Relaxed surfaces of YHf4N6 (C2/m)

Miller indices refer to the conventional cell with roughly a = 5.6 Å, b = 9.7 Å, c = 5.6 Å, beta = 109.5°. A slab's termination, or an adsorbate's site, needn't be the most stable one. Unless it was free, the lattice is the bulk crystal's, which may come from another functional.

A (131) slab (20 Hf, 30 N and 5 Y atoms), relaxed in r2SCAN:
55
Lattice="7.2244 0 0 2.8192 8.6366 0 0 0 24.7864" pbc="T T F"
N 6.267 7.445 7.546
Y 4.029 8.237 7.685
N 5.02 3.112 7.786
N 6.131 0.309 7.872
Hf 4.07 1.131 7.925
N 1.936 1.698 7.938
Hf 7.065 2.635 7.867
Hf 5.382 5.363 7.947
N 3.352 6.126 7.944
Hf 8.235 6.762 7.934
N 7.473 4.727 7.958
N 7.022 2.493 9.907
N 4.033 1.085 10.001
N 5.411 5.384 10.042
N 8.419 6.77 9.993
Hf 6.183 0.334 10.111
Hf 1.861 1.773 10.095
Hf 3.308 6.103 10.057
N 3.826 8.316 10.149
Y 4.755 3.23 10.184
Hf 7.636 4.666 10.169
N 2.455 3.965 10.315
Hf 4.025 1.034 12.344
N 1.968 1.714 12.29
N 3.313 6.106 12.267
Hf 3.94 8.256 12.336
N 6.185 0.367 12.36
Hf 2.484 3.999 12.442
N 7.549 4.666 12.427
Y 8.276 6.835 12.393
N 4.541 3.319 12.497
Hf 5.389 5.413 12.45
N 6.015 7.563 12.52
N 4.054 1.068 14.471
Hf 6.098 0.366 14.617
Y 1.755 1.803 14.602
N 5.502 5.353 14.637
Hf 4.648 3.26 14.691
Hf 7.551 4.699 14.675
Hf 6.02 7.566 14.729
N 3.918 8.285 14.744
N 2.476 3.948 14.785
N 8.134 6.9 14.793
N 6.711 2.539 14.88
N 6.261 0.306 16.828
N 4.573 3.335 16.849
N 5.977 7.543 16.842
Hf 3.946 8.306 16.839
Hf 6.668 2.398 16.92
Hf 2.439 3.901 16.861
N 7.603 4.724 16.914
Hf 8.318 6.907 16.853
N 1.489 1.921 17
Y 5.3 5.432 17.101
N 3.061 6.224 17.241

A (11-1) slab (24 Hf, 36 N and 6 Y atoms), relaxed in r2SCAN:
66
Lattice="5.643 0 0 -1.9738 12.2781 0 0 0 27.6667" pbc="T T F"
Y 3.642 10.653 7.526
N 4.845 0.127 8.522
N 2.062 9.548 8.544
N 0.185 3.282 8.622
N 1.07 6.409 8.554
Hf -0.462 5.122 9.128
Hf 0.473 8.237 9.142
Hf 4.266 2.132 9.175
Hf 1.228 11.332 9.336
N -0.759 10.28 9.369
N 3.205 4.076 9.598
N 2.286 1.016 9.732
N 4.142 7.197 9.692
Hf 2.335 5.979 10.136
Hf 1.417 2.989 10.263
Hf 3.208 9.097 10.4
Hf -1.528 12.178 10.425
N 5.204 1.768 11
N 0.579 4.929 10.974
N 1.417 7.939 10.965
N 2.334 11.068 11.076
Y -0.638 6.832 11.783
Y 3.173 0.806 11.852
N 2.055 2.729 12.539
N 3.915 8.847 12.481
N -0.796 12.017 12.52
N 3.015 5.874 12.568
Hf 1.327 4.664 13.098
Hf 2.142 7.747 13.134
Hf 3.129 10.816 13.149
Hf 0.313 1.633 13.195
N 0.318 6.631 13.805
N 1.23 9.71 13.806
N 4.141 0.489 13.861
N 5.053 3.568 13.861
Hf 3.229 2.453 14.533
Hf -0.584 8.567 14.472
Hf 0.268 11.661 14.518
Hf 4.044 5.535 14.569
N 2.356 4.325 15.098
N 3.316 7.471 15.128
N -1.45 10.461 15.147
N 1.456 1.352 15.186
Y 2.198 9.393 15.814
Y 0.366 3.368 15.884
N 1.064 11.409 16.591
N 3.954 2.26 16.702
N 4.792 5.27 16.693
N 0.167 8.431 16.667
Hf -0.718 10.3 17.242
Hf 2.164 1.103 17.266
Hf 3.954 7.21 17.404
Hf 3.036 4.221 17.53
N 3.086 9.183 17.934
N 1.229 3.002 17.975
N 2.167 6.123 18.069
Hf 2.169 11.146 18.33
N -1.486 12.197 18.298
Hf 4.898 1.963 18.525
Hf 0.19 5.077 18.538
Hf 1.105 8.068 18.492
N -0.456 6.918 19.045
N 3.31 0.652 19.122
N 4.301 3.79 19.113
N 0.526 10.072 19.145
Y -0.245 11.824 20.14

A (010) slab (24 Hf, 36 N and 6 Y atoms), relaxed in r2SCAN:
66
Lattice="5.5746 0 0 1.8537 10.4419 0 0 0 30.0198" pbc="T T F"
Y 4.644 2.61 7.643
N 0.811 1.303 7.893
N 2.903 3.918 7.893
Hf 1.857 2.61 9.104
Hf 0.207 0.096 9.372
N 3.808 1.334 9.427
N 5.481 3.887 9.427
Hf 3.507 5.125 9.372
Hf 5.571 7.831 9.367
N 1.799 6.542 9.517
N 3.769 9.121 9.517
N 4.684 6.609 10.674
N 6.459 9.054 10.674
N 1.008 1.325 10.773
N 2.706 3.896 10.773
Hf 2.856 0.018 10.944
Hf 6.433 5.203 10.944
Hf 2.784 7.831 10.924
Hf 4.644 2.61 10.999
N 3.724 1.304 12.535
N 5.565 3.917 12.535
N 1.84 6.529 12.541
N 3.728 9.134 12.541
Y 1.857 2.61 12.585
Y 5.571 7.831 12.628
Hf 4.644 2.61 14.133
Hf 2.784 7.831 14.12
Hf 2.779 0.001 14.225
Hf 0.935 5.22 14.225
N 0.969 1.332 14.373
N 2.745 3.889 14.373
N 4.675 6.554 14.364
N 6.467 9.109 14.364
N 1.896 6.553 15.647
N 3.672 9.11 15.647
N 3.748 1.333 15.656
N 5.54 3.888 15.656
Hf 3.706 5.222 15.794
Hf 1.862 10.441 15.794
Hf 1.857 2.61 15.899
Hf 5.571 7.831 15.887
Y 4.644 2.61 17.392
Y 2.784 7.831 17.435
N 0.913 1.308 17.479
N 2.802 3.913 17.479
N 4.651 6.524 17.484
N 6.492 9.138 17.484
Hf 5.571 7.831 19.021
Hf 1.857 2.61 19.096
Hf 3.783 5.239 19.075
Hf 7.36 10.424 19.075
N 1.935 6.546 19.247
N 3.633 9.117 19.247
N 3.757 1.388 19.346
N 5.532 3.833 19.346
N 0.872 1.321 20.502
N 2.843 3.9 20.502
Hf 1.134 5.317 20.648
N 4.734 6.555 20.593
N 6.408 9.108 20.593
Hf 4.434 10.346 20.648
Hf 4.644 2.61 20.653
Hf 2.784 7.831 20.916
N 1.738 6.524 22.126
N 3.83 9.139 22.126
Y 5.571 7.831 22.377

A (11-1) slab (12 Hf, 18 N and 3 Y atoms), relaxed in r2SCAN with the first 11 atoms held:
33
Lattice="5.643 0 0 1.8346 6.139 0 0 0 26.9159" pbc="T T F"
Y 3.213 0.755 11.772
N 2.066 2.72 12.523
N 3.024 5.877 12.553
Hf 6.944 4.67 13.139
Hf 5.96 1.621 13.172
N 4.125 0.491 13.823
N 5.055 3.569 13.844
Hf 3.22 2.44 14.495
Hf 4.07 5.529 14.528
N 1.471 1.34 15.144
N 2.347 4.322 15.113
Y 1.851 4.456 7.472
N 4.929 0.116 8.481
N 5.924 3.341 8.511
Hf 4.301 2.064 9.081
Hf 5.062 5.156 9.264
N 3.114 4.084 9.358
N 2.336 1.013 9.673
Hf 2.324 6.013 10.346
Hf 1.403 2.946 10.357
N 5.218 1.781 10.936
N 6.178 4.913 11.032
Y 6.001 3.335 15.891
N 3.967 2.282 16.608
N 4.805 5.26 16.623
Hf 2.116 1.045 17.391
Hf 3.066 4.183 17.507
N 1.26 3.012 17.916
N 2.208 6.082 18.038
Hf 4.912 1.89 18.456
Hf 5.858 5.039 18.521
N 3.348 0.727 18.987
N 4.338 3.779 19.049

A (132) slab (24 Hf, 36 N and 6 Y atoms), relaxed in r2SCAN:
66
Lattice="8.5402 0 0 1.7318 9.5393 0 0 0 25.8364" pbc="T T F"
Hf 3.097 8.679 7.746
N 3.03 0.138 8.125
N 3.971 6.933 8.164
N 3.474 3.309 8.325
Y 4.995 4.835 8.329
Hf 4.555 1.675 8.731
Hf 6.005 7.982 8.68
N 6.512 2.809 8.759
N 6.808 5.979 9.104
N 7.495 9.427 9.123
Hf 7.533 1.064 9.395
Hf 7.979 4.241 9.537
N 2.14 8.703 9.606
N 1.394 5.327 9.874
N 0.724 2.415 9.984
Hf 2.59 3.601 10.122
Hf 2.939 6.703 10.099
Y 2.149 0.385 10.425
N 5.334 8.072 10.579
N 3.936 1.697 10.737
N 4.302 5.133 10.695
Hf 6.165 6.216 11.17
Hf 6.951 9.403 11.244
N 7.112 0.999 11.49
N 7.472 4.325 11.561
N 8.006 7.606 11.783
Hf 9.955 8.744 11.998
Hf 8.81 2.48 12.075
Y 9.266 5.617 12.1
N 2.14 3.658 12.362
N 2.552 6.896 12.421
N 1.385 0.731 12.551
Hf 3.769 5.021 12.836
Hf 3.337 1.917 13
N 5.721 6.208 13.285
N 4.555 0.043 13.415
N 4.967 3.28 13.474
Y 6.381 1.322 13.736
Hf 6.837 4.459 13.762
Hf 7.423 7.734 13.838
N 9.373 8.872 14.053
N 8.175 2.614 14.275
N 8.535 5.94 14.347
Hf 1.887 7.075 14.592
Hf 0.941 0.723 14.666
N 2.805 1.805 15.141
N 3.17 5.242 15.099
N 3.504 8.406 15.258
Y 4.957 6.554 15.411
Hf 4.167 0.236 15.738
Hf 4.516 3.337 15.715
N 6.382 4.524 15.853
N 5.712 1.612 15.962
N 6.698 7.775 16.23
Hf 7.668 2.697 16.3
Hf 8.114 5.874 16.442
N 0.299 0.96 16.733
N 1.344 7.051 16.714
N 9.135 4.13 17.078
Hf 2.552 5.264 17.106
Hf 2.833 8.495 17.157
Y 2.112 2.103 17.507
N 3.633 3.629 17.511
N 3.136 0.006 17.672
N 4.076 6.8 17.712
Hf 5.742 7.799 18.091

A (041) slab (20 Hf, 30 N and 5 Y atoms), relaxed in r2SCAN:
55
Lattice="5.5746 0 0 -0.9336 11.5372 0 0 0 26.4067" pbc="T T F"
N 1.457 9.162 7.725
Hf -0.157 10.449 8.101
N 3.652 3.067 8.428
Y 1.887 4.271 8.689
Hf 0.576 7.553 8.665
N 4.591 0.005 8.77
N 4.575 8.816 8.931
Hf 2.98 1.364 9.292
N 0.174 5.582 9.336
Hf 2.692 9.742 9.356
N 1.015 2.497 9.794
N 0.807 11.075 9.758
Hf 4.652 3.819 10.074
N 1.716 7.955 10.354
Hf 0.047 0.698 10.66
N 2.779 4.824 10.832
N 3.817 1.938 11.041
Y -0.004 9.248 11.137
Hf 0.968 6.055 11.365
N 3.656 10.317 11.538
Hf 1.835 3.034 11.813
N -0.021 4.272 12.081
N 4.696 7.271 12.085
Hf 2.801 8.55 12.416
N 0.92 1.136 12.647
Hf 3.745 5.382 12.759
Y 4.644 2.363 13.203
N 1.907 6.704 13.182
N 0.873 9.558 13.224
Hf 4.61 10.88 13.648
N 2.794 3.589 13.76
Hf -0.021 7.713 13.991
N 3.735 0.453 14.325
N 3.659 8.991 14.321
Hf 1.879 1.691 14.594
N 4.699 5.945 14.868
Hf 1.813 10.207 15.042
Y 2.785 7.014 15.27
N -0.103 2.787 15.366
N 0.001 11.439 15.575
Hf 3.667 4.027 15.747
N 1.064 8.307 16.053
Hf 4.637 0.906 16.333
N 2.699 2.229 16.612
N 1.974 5.188 16.648
Hf 0.734 3.362 17.115
Hf 0.089 6.52 17.051
N 2.606 10.68 17.071
N 3.78 7.446 17.475
N 4.698 4.72 17.637
Y 1.828 0.454 17.717
Hf 2.204 8.71 17.741
N 0.063 1.658 17.979
Hf 2.937 5.814 18.306
N 1.324 7.101 18.681
